Crystal record: Ca2GeI6 (R-3m)

This crystal was derived from Sr2GeI6 (R-3m; itself a constructed crystal) by replacing Sr by Ca.

How was it computed?
Our DFT code relaxed the cell in r2SCAN+D3(BJ), with our DFT code's soft PAW datasets, plane waves to 500 eV, Gaussian smearing of 0.02 eV. A copy was also relaxed with the hybrid HSE06+D3(BJ) (our DFT code) and rVV10 (our DFT code).

Computing times, on virtual CPUs of a shared AMD EPYC server
Method | k-points | One run
r2SCAN+D3(BJ) (our DFT code) | 6×6×6 | 97 s on 1 CPU
rVV10 (our DFT code) | 6×6×6 | 50 s on 1 CPU
r2SCAN+rVV10 (VASP) | 6×6×6 | not given
DSH (VASP) | 3×3×3 | not given
HSE06+D3(BJ) (our DFT code) | 4×4×4 | 52 s on 4 CPUs
One run is the wall time to compute the 9-atom cell from scratch, at fixed geometry with those k-points, plus any analysis of its bands, orbitals and charges, which differs between methods. One run of DSH (VASP) leaves out the run for its permittivity. Semilocal runs correct the energies, forces and stresses of HSE06+D3(BJ) (our DFT code) for a coarse k-mesh, and a single run's time leaves them out.

Spin-orbit coupling is left out of the properties listed below, though the crystal holds I. The formation energy's elemental references include the I2 molecule. HSE06+D3(BJ) (our DFT code): In tests on layered crystals, this functional made a layer's own lattice about 1% too small, and put the layers about 3% too close. The HSE06+D3(BJ) k-mesh is coarse, which can put its gap about 0.05 eV off. A review of the runs doubts the band gap from DSH (VASP), as the k-mesh, or the interpolation on it, may be too coarse.

Where are the atoms?
data_Ca2GeI6
_symmetry_space_group_name_H-M 'R-3m'
_symmetry_Int_Tables_number 166
_cell_length_a 4.389
_cell_length_b 4.389
_cell_length_c 63.021
_cell_angle_alpha 90
_cell_angle_beta 90
_cell_angle_gamma 120
loop_
_atom_site_label
_atom_site_fract_x
_atom_site_fract_y
_atom_site_fract_z
Ge1 0 0 0
Ca1 0 0 0.4437
I1 0 0 0.0816
I2 0 0 0.1943
I3 0 0 0.3067

What does the calculation predict?
Property | r2SCAN+D3(BJ) | HSE06+D3(BJ) | rVV10
Band gap (eV) | 2.25 | 2.66 | 2.00
Formation energy (eV/atom) | −1.587 | −1.644 | −1.566
Volume per atom (Å³) | 38.93 | 36.67 | 38.87
Bulk modulus (GPa) | n/a | 18 | 17

In r2SCAN+D3(BJ) the gap is indirect; the valence edge is mainly I p; the conduction edge is mainly Ge p. The hybrid DSH in the program VASP disagrees on the band gap, giving 4.03 eV.

What is known of its stability?
At 0 K, r2SCAN+D3(BJ) finds no imaginary vibration at the zone centre.